Relaxed structures from a DFT study of the Si vacancy at the C core of the basal 30° Shockley partial in SiC (P63mc)

They can include metastable forms and reference structures, such as a clean host or a free molecule. Learned potentials proposed many of the starting structures, and made any amorphous part.

The defect in the dipole's cell (C448Si447, charge -1, net moment 1 μB), relaxed in r2SCAN:
895
Lattice="19.1785 -20.1684 -0.681 18.2296 20.1684 0.7312 0 0 12.3107" pbc="T T T"
C 15.385 -0.357 0.045
Si 20.817 -2.202 0.132
C 17.265 -17.959 0.193
Si 20.836 -17.336 0.196
C 20.883 -15.444 0.25
C 20.898 -5.355 0.243
Si 19.105 -4.731 0.23
C 19.054 -2.838 0.158
C 24.433 -2.802 0.185
Si 15.486 -2.232 0.174
Si 26.208 -2.139 0.196
C 15.548 -15.434 0.286
Si 19.11 -14.81 0.261
C 19.137 -12.914 0.292
C 24.495 -12.925 0.313
Si 15.581 -12.283 0.326
Si 20.922 -12.291 0.292
C 15.589 -10.398 0.326
C 20.93 -10.399 0.303
Si 17.365 -9.767 0.304
Si 22.712 -9.764 0.323
C 17.357 -7.874 0.286
C 22.706 -7.862 0.317
Si 15.576 -7.247 0.302
Si 20.918 -7.245 0.284
C 15.553 -5.36 0.275
Si 13.767 -4.713 0.323
Si 24.474 -4.698 0.278
C 13.721 -2.814 0.286
C 10.519 -0.301 0.293
C 13.802 -12.9 0.366
C 10.258 -10.38 0.43
C 26.286 -10.408 0.382
Si 12.036 -9.758 0.379
Si 28.069 -9.778 0.447
C 12.036 -7.874 0.362
Si 10.263 -7.246 0.422
Si 26.285 -7.216 0.391
C 10.273 -5.365 0.432
C 26.282 -5.303 0.358
Si 10.341 -2.184 0.394
C 28.066 -7.863 0.475
Si 8.514 -4.729 0.51
Si 29.895 -4.705 0.542
C 31.673 -5.358 0.595
C 8.555 -2.834 0.568
C 29.939 -2.806 0.603
C 3.235 -2.84 0.671
Si 5.024 -2.212 0.657
Si 31.753 -2.196 0.69
Si 8.766 0.302 0.725
C 5.11 -0.32 0.751
C 31.877 -0.3 0.838
Si 3.348 0.311 0.778
Si 35.419 0.318 0.84
Si 30.14 0.343 0.911
C 3.427 2.202 0.875
Si 7.039 2.799 0.941
C 8.824 2.164 0.997
C 30.199 2.242 1.026
Si 33.736 2.845 0.962
C 7.078 4.694 0.996
Si 5.296 5.339 0.964
Si 7.108 7.854 1.038
Si 28.477 2.974 1.142
Si 10.686 5.259 1.109
Si 32.014 5.378 1.07
C 10.685 7.186 1.117
C 12.467 4.585 1.218
C 28.487 4.83 1.163
Si 26.707 5.426 1.24
C 26.707 7.303 1.232
Si 12.465 7.827 1.195
Si 28.486 7.915 1.173
C 12.461 9.735 1.21
Si 24.928 10.412 1.229
C 24.934 12.294 1.226
Si 12.472 12.913 1.245
C 24.995 2.253 1.314
Si 12.472 2.631 1.29
C 17.858 4.712 1.35
C 23.179 4.753 1.319
Si 16.063 5.32 1.315
Si 21.4 5.371 1.338
C 16.046 7.222 1.274
C 21.383 7.263 1.306
Si 17.821 7.863 1.298
Si 23.152 7.901 1.283
C 17.814 9.754 1.289
C 23.15 9.781 1.266
Si 14.244 10.373 1.256
Si 19.594 10.394 1.291
C 14.251 12.278 1.279
C 19.603 12.288 1.3
Si 17.827 12.908 1.308
Si 23.164 12.92 1.272
C 17.853 14.799 1.341
C 23.184 14.803 1.305
Si 16.082 15.432 1.339
Si 21.42 15.436 1.341
Si 25.071 0.352 1.435
C 14.282 2.06 1.409
C 19.698 2.21 1.423
Si 17.904 2.822 1.419
Si 23.219 2.865 1.369
C 16.132 17.329 1.402
Si 17.924 17.961 1.42
C 23.341 -0.298 1.524
Si 19.798 0.314 1.529
C 18 19.857 1.5
C 18.05 -0.331 1.565
Si 14.436 0.114 1.589
C 19.928 -17.961 1.721
Si 18.164 -17.331 1.74
C 16.393 -2.85 1.73
C 21.732 -2.825 1.694
Si 18.148 -2.217 1.683
Si 23.501 -2.183 1.688
C 18.211 -15.44 1.794
Si 16.443 -14.805 1.824
Si 21.787 -14.816 1.799
C 21.814 -12.916 1.829
Si 18.248 -12.289 1.835
C 18.257 -10.401 1.84
Si 20.037 -9.768 1.839
C 20.03 -7.873 1.825
Si 18.247 -7.252 1.818
C 18.227 -5.367 1.782
C 23.583 -5.336 1.819
Si 16.441 -4.739 1.795
Si 21.783 -4.72 1.775
C 27.207 -2.724 1.816
C 16.467 -12.911 1.855
Si 12.921 -12.268 1.915
Si 23.602 -12.295 1.85
C 12.926 -10.39 1.908
C 23.607 -10.397 1.868
Si 14.701 -9.764 1.869
Si 25.392 -9.764 1.912
C 14.696 -7.875 1.851
C 25.388 -7.851 1.918
Si 12.917 -7.249 1.889
Si 23.598 -7.233 1.86
C 12.91 -5.366 1.878
Si 27.192 -4.658 1.903
Si 12.935 -2.077 1.879
Si 9.366 -9.757 1.975
C 9.368 -7.879 1.961
Si 7.597 -7.253 2.022
Si 28.966 -7.232 2.031
C 7.612 -5.375 2.046
C 28.976 -5.324 2.05
Si 11.152 -4.703 1.956
C 11.148 -2.756 1.99
Si 5.851 -4.734 2.111
Si 7.685 -2.226 2.139
Si 29.051 -2.162 2.144
Si 32.581 -4.729 2.159
C 5.892 -2.843 2.175
C 32.631 -2.83 2.228
Si 2.357 -2.208 2.219
Si 34.431 -2.205 2.267
C 2.428 -0.313 2.293
C 7.824 -0.338 2.255
Si 0.672 0.316 2.317
Si 6.032 0.296 2.3
Si 27.633 0.55 2.347
C 34.517 -0.309 2.367
Si 32.76 0.327 2.403
Si 4.339 2.821 2.434
C 29.272 -0.295 2.455
C 6.116 2.185 2.45
C 32.841 2.218 2.496
C 4.386 4.716 2.489
Si 9.76 2.71 2.613
Si 31.089 2.862 2.566
C 9.786 4.631 2.625
C 31.121 4.752 2.615
Si 7.994 5.301 2.559
C 8.004 7.215 2.583
Si 9.79 7.832 2.647
C 27.617 2.37 2.705
Si 29.367 5.423 2.694
C 13.363 7.187 2.741
C 29.374 7.301 2.704
C 9.785 9.743 2.674
Si 11.567 10.378 2.739
Si 25.848 2.92 2.823
C 15.172 4.662 2.841
C 25.825 4.794 2.797
Si 13.371 5.266 2.764
Si 24.051 5.4 2.842
C 18.718 7.246 2.843
C 24.042 7.285 2.819
Si 15.142 7.838 2.797
Si 20.49 7.881 2.842
Si 25.817 7.912 2.777
C 15.138 9.738 2.8
C 20.485 9.768 2.828
C 25.817 9.787 2.759
Si 16.92 10.381 2.825
Si 22.262 10.406 2.809
C 11.569 12.289 2.768
C 16.929 12.28 2.841
C 22.27 12.295 2.812
Si 15.151 12.905 2.828
Si 20.497 12.915 2.84
C 11.585 2.036 2.854
C 22.353 2.228 2.927
Si 15.206 2.757 2.925
Si 20.571 2.843 2.947
C 20.523 4.732 2.888
Si 18.738 5.35 2.881
C 15.177 14.799 2.861
C 20.52 14.802 2.872
Si 18.753 15.433 2.889
C 18.799 17.328 2.947
C 26.052 -0.248 2.989
Si 22.443 0.333 3.043
C 17.025 2.187 2.964
C 15.426 -0.367 3.149
C 20.699 -0.315 3.088
Si 17.152 0.297 3.086
C 19.054 -2.838 3.238
Si 20.815 -2.202 3.212
C 17.265 -17.958 3.269
Si 20.831 -17.334 3.273
C 20.881 -15.442 3.328
Si 19.108 -14.81 3.338
C 20.899 -5.356 3.322
Si 19.107 -4.732 3.309
C 24.448 -2.789 3.262
Si 15.522 -2.243 3.285
Si 26.236 -2.119 3.28
C 15.548 -15.434 3.363
C 13.803 -12.901 3.442
C 19.136 -12.913 3.369
C 24.494 -12.923 3.391
Si 15.582 -12.285 3.402
Si 20.921 -12.29 3.369
C 15.591 -10.402 3.401
C 20.93 -10.399 3.38
Si 17.368 -9.771 3.381
Si 22.712 -9.765 3.401
C 12.036 -7.884 3.437
C 17.365 -7.88 3.363
C 22.706 -7.864 3.395
Si 15.585 -7.259 3.38
Si 20.919 -7.246 3.362
C 15.573 -5.377 3.353
C 26.283 -5.303 3.434
Si 13.794 -4.75 3.393
Si 24.48 -4.692 3.355
C 13.781 -2.867 3.369
Si 11.647 0.153 3.367
C 10.256 -10.382 3.505
C 26.285 -10.407 3.459
Si 12.036 -9.764 3.454
Si 28.07 -9.777 3.523
Si 10.259 -7.265 3.485
Si 26.285 -7.216 3.467
C 10.26 -5.393 3.49
C 28.067 -7.862 3.551
Si 8.487 -4.771 3.592
Si 29.894 -4.706 3.625
Si 10.241 -2.288 3.63
C 31.672 -5.358 3.673
C 8.485 -2.904 3.663
C 3.224 -2.842 3.743
C 29.935 -2.808 3.693
Si 5.008 -2.214 3.73
Si 31.748 -2.191 3.775
C 5.078 -0.32 3.808
Si 3.327 0.312 3.842
C 31.858 -0.296 3.934
Si 8.562 0.266 3.913
Si 35.42 0.319 3.915
Si 30.1 0.351 4.006
C 3.419 2.204 3.951
Si 7.024 2.804 4.03
Si 33.736 2.846 4.039
Si 5.292 5.342 4.044
C 8.797 2.142 4.093
C 30.201 2.24 4.11
C 7.072 4.697 4.076
Si 32.014 5.377 4.147
Si 7.108 7.855 4.116
Si 28.471 2.93 4.228
C 28.483 4.806 4.244
Si 10.69 5.276 4.19
C 10.685 7.196 4.195
C 10.158 -0.51 4.306
C 12.487 4.646 4.303
Si 26.709 5.42 4.318
C 16.043 7.221 4.346
C 26.707 7.3 4.309
Si 12.467 7.828 4.267
Si 28.485 7.915 4.25
C 12.463 9.735 4.284
C 23.15 9.78 4.342
Si 14.245 10.374 4.333
Si 24.928 10.411 4.304
C 24.934 12.293 4.299
Si 12.472 12.913 4.322
Si 23.162 12.917 4.347
C 24.995 2.262 4.388
Si 12.523 2.741 4.389
Si 23.219 2.866 4.444
C 17.856 4.713 4.424
C 23.178 4.754 4.396
Si 16.061 5.318 4.383
Si 21.399 5.371 4.415
C 21.381 7.263 4.383
Si 17.82 7.862 4.373
Si 23.151 7.9 4.359
C 17.814 9.754 4.366
Si 19.594 10.394 4.368
C 14.252 12.279 4.356
C 19.603 12.288 4.377
Si 17.827 12.908 4.385
C 17.853 14.799 4.417
C 23.18 14.799 4.377
Si 16.082 15.432 4.416
Si 21.415 15.434 4.416
Si 25.11 0.37 4.497
C 14.347 2.16 4.484
C 19.699 2.211 4.5
Si 17.905 2.823 4.493
C 16.132 17.328 4.477
Si 17.923 17.961 4.496
C 23.36 -0.289 4.586
Si 19.8 0.316 4.611
C 17.999 19.857 4.573
C 12.834 -0.393 4.749
C 18.055 -0.327 4.652
Si 14.525 0.271 4.655
C 19.924 -17.96 4.799
Si 18.162 -17.33 4.818
C 16.412 -2.858 4.827
C 21.734 -2.821 4.771
Si 18.157 -2.214 4.77
Si 23.505 -2.175 4.762
C 18.209 -15.44 4.872
Si 16.441 -14.805 4.903
Si 21.783 -14.811 4.877
C 16.466 -12.912 4.933
C 21.812 -12.913 4.907
Si 18.248 -12.29 4.913
Si 23.602 -12.295 4.929
C 18.258 -10.402 4.919
C 23.607 -10.397 4.947
Si 14.706 -9.774 4.947
Si 20.037 -9.769 4.917
C 14.708 -7.893 4.929
C 20.032 -7.874 4.903
Si 18.249 -7.255 4.897
Si 23.598 -7.232 4.937
C 18.232 -5.37 4.862
C 23.584 -5.336 4.894
Si 16.448 -4.745 4.879
Si 21.784 -4.718 4.853
C 27.198 -2.733 4.897
Si 12.883 -2.278 4.904
Si 12.921 -12.269 4.992
C 12.927 -10.393 4.986
Si 25.392 -9.763 4.989
C 9.368 -7.885 5.038
C 25.388 -7.85 4.996
Si 12.933 -7.28 4.966
C 12.935 -5.417 4.952
Si 11.159 -4.829 5.026
Si 27.189 -4.662 4.981
C 11.174 -3.005 5.037
Si 9.366 -9.762 5.052
Si 7.592 -7.266 5.104
Si 28.965 -7.233 5.109
C 7.596 -5.396 5.131
C 28.974 -5.327 5.128
Si 5.834 -4.748 5.19
Si 32.584 -4.73 5.236
Si 7.609 -2.239 5.224
Si 29.022 -2.151 5.223
C 5.845 -2.865 5.255
C 32.637 -2.833 5.303
Si 2.352 -2.208 5.297
Si 34.435 -2.205 5.344
C 7.598 -0.352 5.361
C 2.42 -0.313 5.37
C 34.526 -0.309 5.442
Si 0.666 0.317 5.394
Si 5.917 0.303 5.397
C 29.16 -0.264 5.516
Si 32.773 0.329 5.472
C 6.087 2.191 5.531
Si 4.324 2.831 5.514
C 32.845 2.22 5.574
Si 31.093 2.864 5.641
C 4.379 4.722 5.566
Si 7.996 5.304 5.636
Si 9.784 2.723 5.69
C 9.787 4.644 5.699
C 31.123 4.753 5.692
C 8.003 7.218 5.66
Si 9.789 7.839 5.724
C 27.588 2.374 5.778
Si 29.368 5.425 5.763
C 13.368 7.211 5.822
C 29.374 7.301 5.778
C 9.785 9.748 5.752
C 25.815 9.785 5.836
Si 11.569 10.379 5.816
C 11.569 12.289 5.846
C 11.627 2.137 5.927
Si 25.834 2.931 5.898
C 15.182 4.696 5.93
C 25.818 4.8 5.876
Si 13.383 5.304 5.853
Si 24.047 5.403 5.92
C 18.716 7.247 5.92
C 24.039 7.287 5.897
Si 15.147 7.846 5.875
Si 20.489 7.881 5.919
Si 25.815 7.911 5.853
C 15.141 9.744 5.877
C 20.484 9.767 5.905
Si 16.923 10.383 5.902
Si 22.262 10.405 5.886
C 16.931 12.282 5.919
C 22.27 12.293 5.89
Si 15.153 12.905 5.906
Si 20.497 12.914 5.917
C 15.179 14.799 5.939
C 20.519 14.801 5.949
C 10.225 -0.529 5.977
C 25.946 -0.285 6.046
C 17.033 2.197 6.047
C 22.355 2.229 6.005
Si 15.23 2.806 6.013
Si 20.571 2.843 6.025
C 20.522 4.732 5.965
Si 18.736 5.351 5.958
Si 18.751 15.433 5.967
C 18.795 17.327 6.025
Si 22.453 0.335 6.115
Si 27.588 0.555 6.141
C 15.413 -0.34 6.227
C 20.704 -0.313 6.169
Si 11.863 0.247 6.208
Si 17.149 0.303 6.176
C 17.265 -17.958 6.349
C 19.057 -2.835 6.323
C 24.432 -2.801 6.341
Si 20.819 -2.201 6.293
Si 20.825 -17.331 6.352
C 15.547 -15.434 6.442
C 20.878 -15.44 6.405
Si 19.107 -14.808 6.416
C 19.135 -12.912 6.448
Si 20.921 -12.29 6.448
C 17.366 -7.882 6.442
Si 20.919 -7.245 6.441
C 15.573 -5.381 6.433
C 20.899 -5.355 6.4
Si 19.107 -4.73 6.39
Si 24.474 -4.698 6.434
C 13.767 -2.876 6.441
Si 15.504 -2.226 6.352
Si 26.208 -2.138 6.352
C 13.801 -12.901 6.521
C 24.496 -12.927 6.468
Si 15.581 -12.287 6.482
C 15.592 -10.404 6.483
C 20.93 -10.398 6.459
C 26.285 -10.406 6.537
Si 12.037 -9.768 6.535
Si 17.368 -9.772 6.46
Si 22.712 -9.764 6.479
C 12.038 -7.89 6.518
C 22.706 -7.862 6.473
Si 15.586 -7.262 6.459
Si 26.285 -7.216 6.546
C 26.281 -5.302 6.513
Si 13.793 -4.761 6.476
Si 10.262 -2.329 6.533
C 10.255 -10.384 6.584
Si 28.07 -9.775 6.602
C 28.067 -7.861 6.629
Si 10.254 -7.284 6.573
C 10.252 -5.425 6.576
Si 8.485 -4.777 6.663
Si 29.896 -4.704 6.698
C 8.488 -2.903 6.714
C 31.673 -5.358 6.751
C 3.211 -2.847 6.825
C 29.94 -2.806 6.759
Si 4.988 -2.216 6.814
Si 31.754 -2.196 6.845
C 5.023 -0.324 6.907
Si 8.67 0.216 6.853
Si 3.299 0.315 6.934
C 31.878 -0.3 6.993
Si 35.42 0.318 6.996
C 3.408 2.207 7.031
Si 30.141 0.343 7.066
Si 7.04 2.779 7.097
Si 33.736 2.845 7.118
Si 5.297 5.336 7.12
C 8.833 2.109 7.152
C 30.199 2.242 7.181
C 7.081 4.683 7.15
Si 32.013 5.377 7.226
Si 7.108 7.856 7.193
Si 28.477 2.974 7.297
C 28.487 4.83 7.318
Si 10.69 5.29 7.267
C 10.685 7.207 7.272
Si 12.468 7.837 7.349
Si 28.485 7.912 7.329
C 12.493 4.683 7.387
Si 26.706 5.425 7.395
C 16.046 7.234 7.429
C 26.705 7.302 7.387
Si 23.15 7.899 7.438
C 12.464 9.741 7.364
C 17.816 9.757 7.444
C 23.148 9.779 7.421
Si 14.247 10.376 7.411
Si 19.595 10.395 7.446
Si 24.927 10.406 7.384
C 14.253 12.28 7.434
C 24.931 12.286 7.382
Si 12.473 12.913 7.4
Si 23.161 12.913 7.428
C 24.995 2.253 7.47
Si 12.523 2.788 7.466
Si 23.218 2.865 7.525
C 17.857 4.717 7.506
C 23.178 4.753 7.475
Si 16.066 5.336 7.47
Si 21.398 5.371 7.494
C 21.38 7.263 7.461
Si 17.822 7.867 7.453
C 19.604 12.289 7.456
Si 17.828 12.909 7.463
C 17.854 14.8 7.497
C 23.175 14.792 7.46
Si 16.082 15.432 7.495
Si 21.411 15.431 7.496
Si 25.071 0.353 7.592
C 14.343 2.186 7.557
C 19.699 2.212 7.58
Si 17.908 2.828 7.576
C 16.132 17.329 7.557
Si 17.924 17.961 7.576
C 18.04 -0.323 7.74
C 23.342 -0.298 7.681
Si 14.475 0.291 7.731
Si 19.794 0.317 7.694
C 18 19.857 7.656
Si 18.145 -2.211 7.849
Si 23.502 -2.182 7.845
C 12.745 -0.357 7.796
C 19.925 -17.96 7.879
Si 18.163 -17.33 7.897
C 18.225 -5.364 7.94
Si 21.783 -4.719 7.933
C 16.389 -2.841 7.903
C 21.733 -2.824 7.853
C 18.209 -15.44 7.95
Si 16.442 -14.804 7.981
Si 21.785 -14.813 7.953
C 16.466 -12.912 8.013
C 21.813 -12.914 7.984
Si 18.248 -12.289 7.992
Si 23.602 -12.296 8.006
C 18.257 -10.401 7.998
C 23.607 -10.398 8.024
Si 14.703 -9.77 8.026
Si 20.036 -9.768 7.995
C 14.701 -7.885 8.006
C 20.03 -7.872 7.982
Si 12.924 -7.265 8.046
Si 18.246 -7.251 7.975
Si 23.598 -7.232 8.016
C 12.919 -5.391 8.033
C 23.583 -5.336 7.975
Si 16.438 -4.734 7.957
C 27.207 -2.724 7.971
Si 12.842 -2.238 7.958
Si 12.921 -12.27 8.072
C 12.926 -10.393 8.066
Si 9.365 -9.764 8.134
Si 25.392 -9.764 8.067
C 9.366 -7.89 8.124
C 25.388 -7.851 8.074
Si 11.14 -4.782 8.088
Si 27.192 -4.658 8.058
C 11.126 -2.923 8.068
Si 7.593 -7.265 8.183
Si 28.966 -7.231 8.187
C 7.599 -5.395 8.209
C 28.976 -5.323 8.205
Si 5.84 -4.744 8.266
Si 32.582 -4.729 8.314
C 5.86 -2.859 8.324
Si 7.639 -2.235 8.285
Si 29.051 -2.162 8.299
C 32.632 -2.83 8.384
Si 2.353 -2.209 8.381
Si 34.432 -2.205 8.424
C 7.676 -0.355 8.366
Si 5.962 0.294 8.438
C 2.419 -0.313 8.466
C 34.518 -0.309 8.524
Si 0.667 0.317 8.481
Si 27.634 0.55 8.502
C 29.272 -0.295 8.61
Si 32.761 0.327 8.559
C 6.097 2.184 8.599
Si 4.332 2.825 8.586
C 4.382 4.718 8.643
C 32.841 2.218 8.652
Si 31.089 2.862 8.722
Si 7.995 5.305 8.71
C 8.002 7.22 8.736
Si 9.779 2.721 8.751
C 9.783 4.647 8.77
C 31.121 4.752 8.771
Si 29.366 5.423 8.85
Si 9.788 7.841 8.802
C 9.785 9.749 8.83
C 27.617 2.37 8.86
Si 13.382 5.311 8.94
C 13.368 7.216 8.906
C 29.373 7.301 8.86
Si 25.815 7.91 8.933
C 25.815 9.784 8.917
Si 11.568 10.38 8.895
C 11.57 12.291 8.924
C 11.613 2.165 8.981
Si 25.848 2.92 8.979
C 15.18 4.703 9.012
C 20.521 4.733 9.045
C 25.824 4.794 8.952
Si 18.736 5.353 9.039
Si 24.05 5.399 8.998
C 18.716 7.248 9
C 24.041 7.284 8.975
Si 15.147 7.849 8.959
Si 20.489 7.882 8.998
C 15.142 9.746 8.957
C 20.485 9.768 8.984
Si 16.923 10.385 8.981
Si 22.262 10.405 8.966
C 16.931 12.283 8.997
C 22.271 12.293 8.971
Si 15.153 12.906 8.984
Si 20.498 12.914 8.997
C 15.178 14.8 9.017
C 20.52 14.8 9.031
Si 18.752 15.433 9.047
C 26.054 -0.248 9.145
C 17.026 2.201 9.126
C 22.351 2.229 9.084
Si 15.225 2.814 9.092
Si 20.569 2.844 9.105
C 18.797 17.327 9.107
C 20.697 -0.313 9.247
Si 22.442 0.334 9.2
C 15.346 -0.323 9.319
Si 11.749 0.28 9.254
Si 17.114 0.307 9.26
C 17.265 -17.958 9.427
Si 20.834 -17.335 9.43
C 19.053 -2.836 9.397
C 24.45 -2.789 9.417
Si 15.473 -2.208 9.429
Si 20.814 -2.201 9.369
Si 26.237 -2.119 9.435
C 10.184 -0.488 9.375
C 15.548 -15.434 9.519
C 20.882 -15.443 9.483
Si 19.109 -14.81 9.494
C 19.137 -12.914 9.526
C 24.495 -12.926 9.546
Si 20.922 -12.291 9.525
C 20.93 -10.399 9.537
Si 17.365 -9.768 9.537
C 17.359 -7.875 9.519
Si 15.577 -7.251 9.535
Si 20.917 -7.245 9.519
C 15.555 -5.364 9.508
C 20.897 -5.355 9.478
Si 19.105 -4.73 9.467
Si 24.48 -4.692 9.511
C 13.72 -2.815 9.526
C 13.803 -12.9 9.599
Si 15.581 -12.285 9.56
C 15.59 -10.4 9.561
C 26.286 -10.407 9.615
Si 12.036 -9.762 9.612
Si 22.712 -9.765 9.556
C 12.036 -7.881 9.596
C 22.705 -7.864 9.551
Si 10.257 -7.264 9.649
Si 26.286 -7.216 9.623
C 26.284 -5.303 9.589
Si 13.771 -4.724 9.559
Si 10.235 -2.253 9.6
C 10.256 -10.38 9.665
Si 28.07 -9.776 9.68
C 28.067 -7.862 9.707
C 10.257 -5.397 9.65
Si 8.488 -4.761 9.739
C 31.672 -5.358 9.829
Si 29.894 -4.706 9.78
C 8.485 -2.898 9.789
C 29.935 -2.807 9.849
C 3.23 -2.842 9.905
Si 5.018 -2.215 9.891
Si 31.748 -2.191 9.93
Si 8.662 0.243 9.912
C 5.094 -0.323 9.988
Si 3.339 0.311 10.014
C 31.858 -0.296 10.089
Si 35.421 0.319 10.075
C 3.423 2.202 10.108
Si 30.1 0.351 10.161
C 8.812 2.132 10.215
Si 7.037 2.791 10.166
Si 33.736 2.846 10.195
C 7.076 4.69 10.225
Si 5.296 5.338 10.196
C 30.201 2.24 10.265
Si 10.686 5.286 10.339
Si 32.014 5.377 10.303
C 10.684 7.203 10.349
Si 7.107 7.855 10.27
Si 28.472 2.93 10.384
C 28.483 4.806 10.4
Si 12.467 7.834 10.432
Si 28.485 7.916 10.408
C 12.463 9.739 10.444
C 24.995 2.262 10.544
Si 12.506 2.766 10.525
C 12.482 4.666 10.47
Si 26.709 5.42 10.473
C 16.044 7.227 10.512
C 21.381 7.264 10.539
C 26.707 7.3 10.465
Si 17.821 7.864 10.533
Si 23.152 7.9 10.515
C 17.815 9.755 10.522
C 23.15 9.78 10.499
Si 14.246 10.376 10.49
Si 19.594 10.395 10.525
Si 24.928 10.411 10.464
C 14.252 12.28 10.512
C 19.603 12.289 10.535
C 24.935 12.293 10.464
Si 12.472 12.913 10.479
Si 17.828 12.909 10.542
Si 23.164 12.917 10.507
C 23.183 14.799 10.541
C 14.331 2.196 10.633
Si 23.219 2.866 10.6
C 17.855 4.715 10.587
C 23.178 4.754 10.552
Si 16.062 5.325 10.556
Si 21.399 5.372 10.571
C 17.854 14.799 10.575
Si 16.083 15.432 10.573
Si 21.419 15.435 10.575
C 16.133 17.328 10.635
C 23.362 -0.29 10.741
Si 25.111 0.37 10.652
C 19.695 2.211 10.66
Si 17.9 2.826 10.657
Si 17.925 17.961 10.655
C 18 19.856 10.737
C 18.038 -0.326 10.806
Si 14.403 0.317 10.849
Si 19.79 0.316 10.766
C 21.736 -2.822 10.925
Si 18.141 -2.213 10.919
Si 23.506 -2.175 10.917
C 19.93 -17.962 10.956
Si 18.165 -17.332 10.974
C 18.211 -15.441 11.028
Si 21.788 -14.816 11.031
C 18.223 -5.365 11.016
C 23.584 -5.337 11.049
Si 16.435 -4.736 11.028
Si 21.785 -4.718 11.008
C 16.388 -2.85 10.961
C 12.599 -0.238 11.014
Si 16.442 -14.805 11.059
C 16.467 -12.911 11.09
C 21.814 -12.916 11.062
Si 12.921 -12.267 11.148
Si 18.248 -12.288 11.069
Si 23.603 -12.296 11.083
C 12.926 -10.389 11.143
C 18.256 -10.4 11.075
C 23.608 -10.397 11.102
Si 14.702 -9.764 11.103
Si 20.036 -9.768 11.072
Si 25.392 -9.764 11.145
C 14.697 -7.877 11.084
C 20.028 -7.872 11.059
Si 12.921 -7.252 11.122
Si 18.244 -7.251 11.052
Si 23.598 -7.232 11.092
C 12.91 -5.374 11.111
Si 27.189 -4.662 11.137
C 27.198 -2.734 11.052
Si 12.799 -2.169 11.071
Si 9.368 -9.753 11.213
C 9.372 -7.871 11.205
C 25.388 -7.85 11.152
Si 11.136 -4.752 11.171
C 11.109 -2.896 11.153
Si 7.599 -7.252 11.265
Si 28.965 -7.233 11.265
C 7.614 -5.376 11.295
C 28.974 -5.327 11.284
Si 5.852 -4.736 11.347
Si 32.583 -4.73 11.391
C 5.888 -2.848 11.412
Si 7.675 -2.221 11.366
Si 29.022 -2.151 11.378
C 32.636 -2.833 11.459
Si 2.362 -2.208 11.457
Si 34.434 -2.205 11.5
C 2.437 -0.313 11.539
C 7.78 -0.338 11.49
Si 6.026 0.296 11.539
C 34.524 -0.31 11.598
Si 0.676 0.315 11.556
Si 32.772 0.329 11.628
C 29.16 -0.264 11.671
C 6.115 2.187 11.681
C 32.844 2.219 11.73
Si 4.341 2.822 11.665
C 4.386 4.716 11.721
Si 9.758 2.72 11.805
Si 31.093 2.864 11.796
C 9.786 4.637 11.844
C 31.123 4.753 11.847
Si 7.993 5.302 11.786
C 8.003 7.216 11.814
C 27.588 2.374 11.933
Si 29.368 5.426 11.919
C 29.375 7.302 11.934
Si 9.789 7.834 11.881
C 9.785 9.744 11.909
C 11.545 0.413 11.968
C 11.563 1.991 11.997
C 25.819 4.801 12.032
Si 13.372 5.281 12.021
C 13.365 7.198 11.986
Si 15.144 7.842 12.037
Si 25.817 7.913 12.009
C 15.139 9.741 12.035
C 25.818 9.788 11.994
Si 11.568 10.378 11.974
Si 22.262 10.406 12.043
C 11.569 12.289 12.002
C 22.27 12.295 12.048
Si 25.834 2.931 12.054
C 15.172 4.676 12.1
C 20.524 4.732 12.122
Si 18.739 5.351 12.116
Si 24.048 5.404 12.075
C 18.718 7.247 12.077
C 24.041 7.288 12.052
Si 20.49 7.882 12.076
C 20.485 9.768 12.062
Si 16.921 10.382 12.059
C 16.93 12.281 12.074
Si 15.152 12.905 12.062
Si 20.498 12.915 12.074
C 15.179 14.799 12.095
C 20.522 14.802 12.108
Si 18.754 15.434 12.124
C 25.947 -0.285 12.201
C 17.017 2.19 12.207
C 22.355 2.229 12.16
Si 15.203 2.773 12.182
Si 20.571 2.843 12.181
C 18.802 17.329 12.184
C 20.705 -0.314 12.317
Si 17.126 0.298 12.327
Si 22.453 0.334 12.267
Si 27.588 0.554 12.296
